Relaxed structures from a DFT study of an O vacancy near the interface of amorphous Al2O3 on amorphous InGa3Zn2O8

They can include metastable forms and reference structures, such as a clean host or a free molecule. Learned potentials proposed many of the starting structures, and made any amorphous part.

A periodic cell (Al52Ga30In10O157Zn20, charge +2), relaxed in r2SCAN:
269
Lattice="11 0 0 0 11 0 0 0 25.3497" pbc="T T T"
Ga 8.355 3.848 0.21
O 7.842 9.388 0.283
In 2.527 3.84 0.44
O 0.353 9.932 0.351
Zn 7.199 0.26 0.458
Zn 3.66 0.61 0.668
O 5.572 7.201 0.754
Ga 5.53 5.208 0.905
Ga 9.615 9.134 0.918
O 8.995 5.456 1.028
Ga 3.478 7.315 1.025
O 5.821 3.17 1.187
O 3.682 5.426 1.192
In 0.013 6.183 1.178
O 1.554 7.694 1.216
O 3.095 2.24 1.69
O 8.902 2.89 1.746
Zn 10.843 2.928 1.719
O 0.404 1.073 1.814
O 3.367 10.069 1.786
Zn 1.53 9.585 1.943
O 6.27 0.36 2.149
O 9.098 10.483 2.243
O 9.916 7.783 2.284
O 0.772 4.497 2.366
Zn 8.339 6.47 2.541
Ga 6.003 2.082 2.608
O 6.03 5.453 2.732
O 3.947 7.767 2.87
O 7.256 7.989 2.954
Ga 10.444 0.301 3.15
Zn 8.418 3.861 3.278
Ga 5.665 7.224 3.28
In 7.339 9.983 3.318
Ga 2.947 1.95 3.469
Ga 3.936 9.846 3.519
O 0.468 9.753 3.657
Zn 4.684 4.596 3.793
O 4.717 2.575 3.911
O 7.234 2.379 4.031
O 0.972 6.781 3.996
Ga 10.646 8.041 3.966
Ga 1.295 4.901 4.083
O 2.886 0.299 4.181
O 8.627 5.436 4.212
Zn 2.778 7.238 4.45
O 5.548 9.851 4.377
O 10.045 1.616 4.486
O 1.879 2.952 4.55
O 3.123 5.294 4.722
O 8.34 10.576 5.089
Ga 8.328 1.38 5.173
O 5.613 7.24 5.221
O 3.229 8.922 5.197
Zn 1.718 10.206 5.208
O 5.876 4.564 5.45
Zn 0.17 2.673 5.57
Ga 5.83 2.755 5.585
O 9.803 7.853 5.563
O 0.531 4.598 5.791
In 7.509 5.841 5.957
Ga 5.085 8.951 6.017
Zn 4.655 5.997 6.391
In 2.544 3.84 6.523
O 7.39 2.146 6.56
Zn 10.675 6.185 6.587
O 0.442 10.176 6.609
O 4.312 2.546 6.678
In 8.997 9.396 6.701
O 4.885 10.523 7.075
O 6.964 8.881 7.193
O 9.023 5.605 7.303
O 1.027 2.368 7.369
O 1.272 6.991 7.38
O 3.572 5.151 7.742
O 6.171 6.002 7.698
Ga 0.775 8.662 7.747
Zn 1.366 0.447 7.764
O 4.198 8.084 7.854
Ga 6.525 10.525 8.043
O 8.467 0 8.204
Ga 4.438 1.846 8.354
O 10.048 8.757 8.445
Ga 3.833 9.815 8.568
In 7.833 2.295 8.662
Zn 2.783 6.726 8.728
O 3.127 0.672 8.773
O 1.964 9.544 8.791
O 6.068 1.185 8.875
Ga 5.319 4.786 8.955
In 6.045 7.691 8.959
Ga 0.316 2.717 9.106
Zn 8.622 5.215 9.144
O 7.011 4.074 9.309
O 9.592 3.201 9.386
O 0.15 0.813 9.557
O 4.356 3.248 9.563
O 5.627 9.749 9.616
O 1.531 3.926 9.77
Ga 9.487 10.924 9.843
O 4.745 6.251 10.007
O 7.77 7.232 9.974
Ga 9.486 7.874 9.955
O 10.062 6.172 10.219
Zn 1.88 0.037 10.311
O 8.177 1.058 10.616
O 1.991 6.943 10.573
Zn 6.255 0.31 10.763
Ga 2.995 3.308 10.786
O 9.749 9.459 10.984
In 0.681 5.371 11.17
O 2.997 9.78 11.232
O 2.345 1.691 11.417
In 9.144 2.63 11.716
Ga 4.402 6.312 11.825
Zn 7.805 6.285 11.769
Ga 2.166 8.286 11.858
O 3.484 4.614 12.024
O 5.209 1.079 12.138
O 10.988 3.521 12.057
O 8.204 4.469 12.161
O 6.047 6.938 12.375
Zn 3.612 0.116 12.53
O 10.248 1.034 12.785
Ga 1.022 1.527 12.763
O 8.481 7.847 12.938
Ga 9.838 9.113 12.865
O 3.448 7.465 12.956
O 0.609 8.34 12.963
O 0.635 5.658 13.265
O 1.914 0.018 13.461
Ga 6.15 1.906 13.456
Ga 6.729 8.255 13.537
O 8.002 2.12 13.624
O 5.967 3.717 13.671
O 6.566 10.062 13.747
Zn 4.06 4.098 13.769
Al 7.821 4.104 13.849
Al 0.169 4.072 13.864
O 1.391 2.773 14.002
Al 0.704 7.075 14.255
O 9.711 10.03 14.447
Ga 9.435 0.943 14.584
O 9.531 4.021 14.583
O 7.498 5.629 14.784
Al 3.738 7.518 14.812
O 4.199 5.715 14.981
O 5.519 1.378 15.148
O 5.769 7.627 15.074
O 3.394 9.327 15.061
Al 2.014 10.48 15.119
O 2.091 6.835 15.258
O 10.34 7.3 15.313
Al 6.487 10.855 15.304
O 3.308 3.441 15.518
Al 5.872 5.803 15.613
Al 8.784 6.511 15.723
Al 1.517 2.518 15.793
O 0.844 4.311 15.796
Al 2.538 5.157 15.842
O 8.076 0.385 15.909
O 10.566 1.917 15.857
O 2.333 0.956 16.021
Al 9.975 9.008 15.961
O 0.709 9.664 16.032
O 8.285 8.233 16.081
Al 4.814 2.721 16.188
Al 9.844 3.576 16.371
O 5.847 4.148 16.479
O 5.769 9.816 16.503
Al 6.619 8.23 16.734
Al 4.1 9.38 16.71
O 8.149 2.891 16.95
O 9.042 5.203 16.924
O 4.089 7.662 16.983
O 6.726 6.394 17.172
Al 7.369 4.446 17.362
Al 8.04 1.229 17.474
O 2.642 5.32 17.588
O 2.966 10.214 17.649
O 4.382 1.973 17.68
O 1.629 2.593 17.743
Al 1.212 9.643 17.764
Al 2.766 1.044 17.907
Al 2.942 6.991 18.141
O 10.273 9.143 18.097
O 10.413 3.497 18.18
O 1.486 7.98 18.241
O 6.614 0.64 18.333
Al 1.292 4.354 18.358
O 9.448 0.841 18.478
Al 0.013 1.828 18.52
O 6.928 8.566 18.459
O 0.991 0.238 18.571
O 0.223 5.752 18.603
Al 9.559 5.086 18.944
Al 7.343 6.866 18.925
Al 10.845 7.462 18.958
O 7.6 4.809 19.083
O 9.089 6.894 19.072
Al 5.22 1.585 19.224
Al 9.55 10.272 19.341
Al 6.473 10.094 19.377
O 3.481 0.959 19.679
O 4.827 9.379 19.669
O 3.567 6.814 19.765
O 6.055 2.946 20.133
O 2.001 4.255 20.067
O 6.078 6.485 20.118
O 0.57 1.926 20.234
O 8.056 10.082 20.225
Al 1.083 0.179 20.467
Al 6.254 4.734 20.523
O 5.822 0.496 20.642
Al 5.007 7.86 20.649
O 2.192 9.758 20.595
O 9.88 4.737 20.675
O 0.264 7.531 20.689
Al 3.86 10.491 20.667
Al 3.043 5.518 20.818
O 10.533 10.357 20.775
Al 1.409 3.046 21.24
O 4.476 4.642 21.409
Al 6.68 1.857 21.469
Al 0.13 5.857 21.533
Al 1.821 8.168 21.532
O 6.325 8.632 21.675
O 1.887 6.263 21.92
O 3.682 8.195 21.896
Al 7.725 9.585 21.893
O 8.363 2.358 21.957
O 7.297 4.894 22.036
Al 8.983 4.211 22.138
O 1.106 0.437 22.273
O 2.788 2.471 22.257
O 0.498 3.973 22.394
O 4.002 10.94 22.481
Al 10.735 10.201 22.591
Al 4.228 3.416 22.66
O 9.21 9.069 22.73
O 5.72 2.471 22.843
O 9.894 6.031 22.81
O 7.242 0.109 22.88
Al 2.58 0.848 23.039
O 0.935 8.865 23.051
Al 6.679 5.787 23.439
Al 5.492 10.781 23.448
Al 8.589 1.407 23.465
O 5.104 6.406 23.494
Al 4.298 7.922 23.495
Al 9.345 7.487 23.559
O 10.07 0.491 23.914
O 9.346 3.718 23.939
Al 0.106 3.978 24.07
O 7.675 7.128 24.076
O 5.459 9.161 24.176
O 4.121 3.473 24.435
O 2.2 0.605 24.715
Al 5.786 2.62 24.736
O 2.983 8.034 24.67
O 6.698 4.581 24.812
Al 1.171 8.423 24.786
O 5.283 0.822 24.896
O 7.617 1.972 24.86
O 1.024 5.16 24.989
O 10.372 7.762 24.992
O 0.563 2.629 25.146
Al 6.641 8.192 25.082
Al 0.489 0.778 25.269

A periodic cell (Al52Ga30In10O157Zn20, charge +2), relaxed in HSE06:
269
Lattice="11 0 0 0 11 0 0 0 25.3497" pbc="T T T"
Ga 8.361 3.873 0.199
O 7.852 9.386 0.267
O 0.352 9.933 0.337
Zn 7.182 0.251 0.444
In 2.546 3.84 0.407
Zn 3.65 0.629 0.66
O 5.579 7.197 0.704
Ga 5.537 5.218 0.891
Ga 9.619 9.133 0.908
O 9.004 5.476 1.02
Ga 3.495 7.311 0.988
O 3.689 5.428 1.142
O 5.828 3.17 1.177
In 0.018 6.188 1.162
O 1.565 7.692 1.185
O 3.08 2.264 1.688
O 8.907 2.925 1.731
Zn 10.853 2.944 1.69
O 0.384 1.081 1.788
O 3.368 10.103 1.802
Zn 1.541 9.585 1.916
O 6.303 0.373 2.159
O 9.938 7.79 2.278
O 9.109 10.464 2.253
O 0.742 4.521 2.381
Zn 8.356 6.494 2.543
Ga 6.032 2.094 2.603
O 6.014 5.469 2.715
O 3.969 7.772 2.822
O 7.249 8.008 2.914
Ga 10.449 0.31 3.135
Zn 8.415 3.877 3.272
Ga 5.673 7.237 3.272
In 7.352 9.986 3.319
Ga 2.966 1.97 3.469
Ga 3.952 9.882 3.519
O 0.486 9.774 3.64
Zn 4.7 4.602 3.803
O 4.739 2.58 3.902
O 7.25 2.389 4.034
O 0.983 6.803 3.995
Ga 10.667 8.068 3.953
Ga 1.299 4.925 4.08
O 2.911 0.328 4.191
O 8.592 5.455 4.212
Zn 2.801 7.25 4.376
O 5.563 9.836 4.364
O 10.051 1.603 4.494
O 1.898 2.971 4.551
O 3.13 5.31 4.711
O 8.33 10.578 5.099
Ga 8.331 1.379 5.173
O 5.62 7.234 5.207
O 3.248 8.925 5.155
Zn 1.738 10.202 5.188
O 5.871 4.559 5.458
Zn 0.185 2.683 5.557
Ga 5.832 2.753 5.59
O 9.838 7.902 5.554
O 0.535 4.611 5.776
In 7.484 5.83 5.958
Ga 5.09 8.944 6.003
Zn 4.639 6.016 6.402
In 2.546 3.847 6.509
O 7.39 2.143 6.558
Zn 10.673 6.204 6.57
O 0.505 10.193 6.625
O 4.314 2.552 6.68
In 8.973 9.383 6.705
O 4.894 10.518 7.057
O 6.962 8.876 7.195
O 9.003 5.663 7.287
O 1.032 2.401 7.371
O 1.24 7.01 7.42
O 3.549 5.147 7.739
O 6.153 5.996 7.699
Zn 1.369 0.483 7.77
O 4.212 8.077 7.807
Ga 0.777 8.691 7.767
Ga 6.518 10.519 8.042
O 8.447 10.991 8.211
Ga 4.43 1.85 8.355
O 10.042 8.788 8.449
Ga 3.838 9.803 8.53
In 7.82 2.291 8.668
Zn 2.747 6.712 8.738
O 3.128 0.659 8.751
O 1.997 9.507 8.83
O 6.059 1.181 8.876
In 6.032 7.684 8.948
Ga 5.303 4.787 8.96
Ga 0.306 2.722 9.107
Zn 8.624 5.205 9.118
O 9.581 3.203 9.345
O 6.997 4.07 9.283
O 0.151 0.813 9.543
O 4.33 3.249 9.559
O 5.603 9.742 9.595
O 1.506 3.921 9.809
Ga 9.489 10.925 9.836
Ga 9.458 7.884 9.945
O 4.736 6.257 10.007
O 7.747 7.245 9.974
O 10.032 6.186 10.23
Zn 1.911 0.027 10.312
O 8.187 1.07 10.61
O 1.98 6.911 10.605
Zn 6.243 0.319 10.755
Ga 2.98 3.305 10.801
O 9.726 9.459 10.988
In 0.635 5.371 11.182
O 2.971 9.763 11.286
O 2.332 1.683 11.427
In 9.134 2.616 11.748
Ga 4.393 6.304 11.829
Zn 7.789 6.277 11.773
Ga 2.156 8.258 11.882
O 3.52 4.593 12.031
O 10.951 3.532 12.065
O 5.222 1.048 12.169
O 8.176 4.448 12.175
O 6.033 6.927 12.39
Zn 3.628 0.068 12.571
O 10.259 1.039 12.808
Ga 1.037 1.499 12.794
O 8.463 7.84 12.944
Ga 9.826 9.089 12.868
O 3.441 7.441 12.976
O 0.592 8.316 12.973
O 0.624 5.642 13.273
O 1.929 0.015 13.506
Ga 6.156 1.878 13.487
O 8.005 2.095 13.635
Ga 6.717 8.237 13.556
O 5.974 3.684 13.714
Zn 4.077 4.096 13.785
O 6.551 10.039 13.783
Al 0.152 4.058 13.867
Al 7.814 4.091 13.866
O 1.38 2.772 14.009
Al 0.693 7.053 14.266
O 9.705 10.016 14.445
Ga 9.434 0.932 14.596
O 9.522 4.009 14.597
O 7.494 5.613 14.807
Al 3.728 7.496 14.836
O 4.196 5.7 15.005
O 5.77 7.609 15.096
O 3.392 9.307 15.078
O 5.52 1.358 15.174
Al 2.017 10.467 15.158
O 2.081 6.809 15.264
O 10.326 7.285 15.316
Al 6.485 10.834 15.334
O 3.306 3.427 15.527
Al 5.869 5.79 15.635
Al 8.773 6.499 15.746
Al 1.506 2.511 15.803
O 0.838 4.296 15.811
O 8.075 0.373 15.921
O 10.561 1.91 15.863
Al 2.533 5.137 15.854
O 2.323 0.954 16.04
Al 9.972 8.993 15.95
O 0.697 9.65 16.045
O 8.288 8.223 16.1
Al 4.811 2.71 16.204
Al 9.844 3.564 16.381
O 5.844 4.137 16.503
O 5.764 9.793 16.527
Al 4.096 9.355 16.727
Al 6.622 8.214 16.751
O 9.043 5.188 16.937
O 8.152 2.88 16.963
O 4.072 7.638 16.984
O 6.735 6.38 17.183
Al 7.373 4.433 17.37
Al 8.041 1.219 17.484
O 2.63 5.304 17.596
O 2.948 10.2 17.637
O 4.378 1.957 17.692
O 1.624 2.583 17.754
Al 1.196 9.627 17.776
Al 2.76 1.031 17.913
Al 2.928 6.973 18.145
O 10.279 9.131 18.119
O 10.415 3.49 18.188
O 6.617 0.626 18.342
O 1.48 7.966 18.25
Al 1.281 4.341 18.363
O 9.455 0.836 18.478
Al 0.017 1.821 18.524
O 6.921 8.541 18.477
O 0.988 0.228 18.578
O 0.22 5.742 18.617
Al 7.344 6.846 18.937
Al 9.559 5.078 18.951
Al 10.84 7.451 18.969
O 7.598 4.799 19.09
O 9.088 6.878 19.077
Al 5.221 1.561 19.23
Al 9.562 10.273 19.343
Al 6.473 10.075 19.393
O 3.483 0.934 19.68
O 4.816 9.372 19.651
O 3.573 6.801 19.76
O 6.055 2.929 20.136
O 2.001 4.252 20.069
O 6.078 6.467 20.126
O 0.578 1.92 20.236
O 8.067 10.083 20.216
Al 1.083 0.174 20.468
Al 6.251 4.718 20.526
O 5.829 0.481 20.645
Al 5.01 7.854 20.632
O 2.18 9.747 20.592
O 9.88 4.727 20.681
O 0.261 7.518 20.696
Al 3.849 10.463 20.666
Al 3.047 5.51 20.816
O 10.533 10.36 20.78
Al 1.415 3.042 21.237
O 4.474 4.623 21.404
Al 6.69 1.843 21.465
Al 0.138 5.842 21.53
Al 1.817 8.159 21.527
O 6.329 8.652 21.631
O 1.895 6.264 21.911
O 3.685 8.207 21.876
Al 7.731 9.59 21.882
O 8.365 2.359 21.955
O 7.296 4.884 22.035
Al 8.978 4.207 22.136
O 1.107 0.429 22.271
O 2.788 2.462 22.253
O 0.515 3.979 22.389
O 4 10.935 22.474
Al 4.237 3.391 22.646
Al 10.736 10.198 22.588
O 9.211 9.069 22.721
O 5.723 2.446 22.838
O 9.906 6.025 22.81
O 7.25 0.113 22.867
Al 2.579 0.84 23.03
O 0.933 8.86 23.044
Al 6.681 5.793 23.426
Al 5.497 10.797 23.425
Al 8.591 1.412 23.46
O 5.114 6.426 23.451
Al 9.358 7.487 23.545
Al 4.309 7.939 23.473
O 10.071 0.494 23.903
O 9.35 3.718 23.932
O 7.684 7.131 24.048
Al 0.109 3.981 24.058
O 5.479 9.171 24.145
O 4.132 3.46 24.417
O 2.197 0.607 24.704
Al 5.796 2.613 24.73
O 2.996 8.052 24.651
O 6.702 4.592 24.806
Al 1.175 8.426 24.774
O 5.287 0.816 24.891
O 7.619 1.972 24.851
O 1.028 5.144 24.995
O 10.377 7.765 24.981
O 0.569 2.629 25.125
Al 6.653 8.195 25.053
Al 0.485 0.782 25.251

A periodic cell (Al52Ga30In10O157Zn20, charge +1, net moment 1 μB), relaxed in HSE06:
269
Lattice="11 0 0 0 11 0 0 0 25.3497" pbc="T T T"
Ga 8.363 3.898 0.222
O 7.843 9.37 0.22
O 0.309 9.91 0.286
In 2.531 3.876 0.397
Zn 7.279 0.254 0.527
Zn 3.621 0.68 0.656
O 5.599 7.191 0.698
Ga 5.542 5.224 0.922
Ga 9.585 9.101 0.911
O 8.967 5.493 1.047
Ga 3.461 7.323 0.97
O 3.688 5.45 1.119
O 5.836 3.181 1.198
In 10.989 6.188 1.205
O 1.534 7.711 1.183
O 0.38 1.016 1.718
O 3.034 2.3 1.666
O 8.953 2.895 1.671
Zn 10.91 2.896 1.665
O 3.307 10.14 1.76
Zn 1.469 9.661 1.898
O 6.335 0.388 2.202
O 9.038 10.472 2.178
O 9.887 7.777 2.298
O 0.734 4.502 2.356
Ga 6.124 2.126 2.632
Zn 8.294 6.397 2.63
O 6.002 5.503 2.75
O 3.952 7.824 2.753
O 7.263 7.997 3.012
Ga 10.34 0.379 3.082
Ga 5.638 7.279 3.266
Zn 8.758 3.615 3.414
In 7.345 9.993 3.409
Ga 2.926 2.023 3.451
Ga 3.898 9.93 3.465
O 0.394 9.813 3.626
O 4.74 2.552 3.871
Zn 4.743 4.586 3.86
O 0.922 6.748 3.955
Ga 10.655 8.07 3.953
O 7.263 2.402 4.118
Ga 1.309 4.823 4.079
O 2.876 0.371 4.157
O 9.981 1.823 4.206
Zn 2.756 7.219 4.242
O 8.66 5.313 4.255
O 5.486 9.846 4.371
O 1.933 3.044 4.54
O 3.16 5.343 4.678
O 3.065 8.94 5.035
O 8.535 10.616 5.046
Zn 1.637 10.309 5.135
Ga 8.473 1.452 5.246
O 5.415 7.267 5.152
Ga 5.697 2.563 5.557
O 5.893 4.393 5.566
O 9.905 7.93 5.624
O 0.612 4.728 5.832
Ga 4.767 8.889 5.927
In 7.604 5.504 6.026
Zn 4.671 5.965 6.338
O 6.982 1.491 6.505
Zn 10.284 3.479 6.495
In 2.466 3.776 6.493
Zn 10.79 6.357 6.531
O 4.195 2.464 6.696
In 9.152 9.554 6.749
O 0.573 10.243 6.72
O 4.721 10.477 6.976
O 9.285 5.144 7.222
O 7.15 9.167 7.324
O 0.857 2.583 7.541
O 1.31 7.047 7.522
Ga 6.468 10.86 7.461
O 6.311 6.109 7.584
Zn 1.294 0.689 7.743
O 3.646 5.076 7.706
O 4.241 8.058 7.69
Ga 0.883 8.743 7.861
O 8.804 0.266 8.179
Ga 4.399 1.864 8.405
O 10.117 8.788 8.477
Ga 3.883 9.777 8.575
O 3.048 0.697 8.728
In 7.873 2.166 8.713
Zn 2.891 6.71 8.709
Ga 5.35 4.809 8.84
In 6.147 7.817 8.833
O 6.025 1.072 8.856
O 7.048 4.019 8.975
O 2.106 9.403 8.993
Zn 8.744 5.135 9.161
Ga 0.341 2.753 9.361
O 9.581 3.201 9.553
O 4.431 3.257 9.604
O 0.232 0.854 9.716
O 5.406 9.618 9.696
O 1.599 3.968 9.901
O 4.833 6.281 9.888
O 7.833 7.129 9.877
Ga 9.549 10.968 9.891
Ga 9.51 7.876 9.954
O 10.194 6.207 10.177
Zn 1.97 0.026 10.321
O 8.157 1.025 10.65
Zn 6.168 0.153 10.681
O 2.26 6.881 10.735
Ga 3.083 3.32 10.845
O 9.725 9.451 11.002
In 0.753 5.416 11.227
O 2.974 9.828 11.402
O 2.404 1.72 11.484
Zn 7.692 6.288 11.741
Ga 4.28 6.404 11.692
In 9.13 2.619 11.756
O 3.564 4.645 12.036
Ga 2.192 8.323 11.967
O 5.263 1.044 12.128
O 10.959 3.556 12.066
O 8.149 4.469 12.15
O 5.96 6.992 12.309
Zn 3.645 0.153 12.623
O 10.271 1.055 12.813
Ga 1.052 1.515 12.798
O 8.419 7.84 12.918
Ga 9.799 9.072 12.875
O 3.454 7.476 13.043
O 0.578 8.304 12.978
O 0.665 5.646 13.305
O 1.928 0.048 13.549
Ga 6.175 1.873 13.452
Ga 6.66 8.248 13.516
O 8.019 2.112 13.637
O 5.99 3.679 13.715
Zn 4.123 4.171 13.784
O 6.539 10.045 13.781
Al 0.149 4.062 13.858
Al 7.812 4.109 13.853
O 1.37 2.785 14.024
Al 0.707 7.063 14.29
O 9.699 10.015 14.442
Ga 9.44 0.938 14.591
O 9.522 4.033 14.588
O 7.487 5.627 14.796
Al 3.735 7.512 14.87
O 4.197 5.716 15.047
O 5.518 1.364 15.149
O 5.772 7.617 15.094
O 3.39 9.324 15.115
Al 2.021 10.483 15.187
O 2.081 6.822 15.305
O 10.32 7.293 15.312
Al 6.478 10.842 15.328
O 3.309 3.441 15.517
Al 5.874 5.801 15.646
Al 8.765 6.507 15.743
Al 1.505 2.524 15.809
O 0.833 4.301 15.84
O 8.072 0.378 15.913
O 10.557 1.918 15.861
Al 2.536 5.139 15.866
Al 9.968 9.001 15.954
O 2.325 0.972 16.061
O 8.291 8.23 16.109
O 0.689 9.663 16.054
Al 4.811 2.714 16.187
Al 9.849 3.575 16.377
O 5.849 4.139 16.499
O 5.766 9.803 16.53
Al 6.625 8.224 16.75
Al 4.1 9.37 16.759
O 9.037 5.192 16.929
O 8.155 2.881 16.956
O 4.081 7.65 17.002
O 6.737 6.388 17.181
Al 7.376 4.427 17.369
Al 8.039 1.22 17.478
O 2.634 5.306 17.608
O 2.937 10.212 17.649
O 4.383 1.963 17.681
O 1.62 2.591 17.766
Al 1.19 9.634 17.787
Al 2.758 1.045 17.921
Al 2.923 6.977 18.148
O 10.273 9.133 18.12
O 10.406 3.493 18.189
O 1.475 7.97 18.249
O 6.617 0.626 18.338
Al 1.272 4.349 18.361
O 9.452 0.84 18.472
Al 0.011 1.828 18.531
O 6.919 8.543 18.479
O 0.978 0.236 18.583
O 0.208 5.747 18.602
Al 7.336 6.845 18.939
Al 9.552 5.077 18.954
Al 10.833 7.452 18.969
O 7.596 4.795 19.086
O 9.081 6.878 19.08
Al 5.223 1.562 19.221
Al 9.557 10.279 19.341
Al 6.465 10.07 19.404
O 4.798 9.372 19.628
O 3.48 0.946 19.676
O 3.561 6.801 19.764
O 6.054 2.92 20.136
O 1.983 4.261 20.073
O 6.059 6.454 20.109
O 0.568 1.924 20.243
O 8.065 10.104 20.215
Al 1.078 0.176 20.471
Al 6.239 4.708 20.526
O 5.809 0.472 20.631
Al 4.998 7.852 20.617
O 2.179 9.755 20.587
O 9.875 4.72 20.678
O 0.263 7.51 20.689
Al 3.855 10.472 20.666
Al 3.041 5.509 20.822
O 10.531 10.354 20.774
Al 1.404 3.048 21.243
O 4.464 4.609 21.399
Al 6.678 1.824 21.474
Al 0.137 5.836 21.535
Al 1.811 8.163 21.527
O 6.335 8.649 21.575
O 1.894 6.269 21.918
O 3.681 8.218 21.866
Al 7.719 9.595 21.877
O 8.352 2.361 21.955
O 7.28 4.881 22.03
Al 8.965 4.217 22.139
O 1.101 0.425 22.267
O 2.779 2.462 22.251
O 0.512 3.997 22.39
O 4.002 10.944 22.473
Al 10.723 10.193 22.585
Al 4.231 3.384 22.654
O 9.197 9.065 22.71
O 7.224 0.119 22.845
O 5.714 2.437 22.842
O 9.884 6.027 22.789
Al 2.573 0.837 23.026
O 0.915 8.85 23.035
Al 6.659 5.778 23.429
O 5.096 6.422 23.423
Al 8.571 1.411 23.459
Al 9.339 7.482 23.539
Al 4.29 7.933 23.465
Al 5.483 10.812 23.463
O 10.052 0.492 23.872
O 9.333 3.734 23.932
O 7.664 7.122 24.018
Al 0.093 3.984 24.06
O 5.467 9.161 24.118
O 4.127 3.459 24.42
O 2.971 8.039 24.632
O 2.184 0.581 24.686
Al 5.795 2.608 24.753
O 6.691 4.586 24.808
Al 1.142 8.412 24.775
O 5.271 0.825 24.916
O 7.608 1.95 24.855
O 0.993 5.157 25.001
O 10.351 7.736 24.979
Al 6.644 8.188 25.032
O 0.577 2.616 25.077
Al 0.469 0.765 25.214
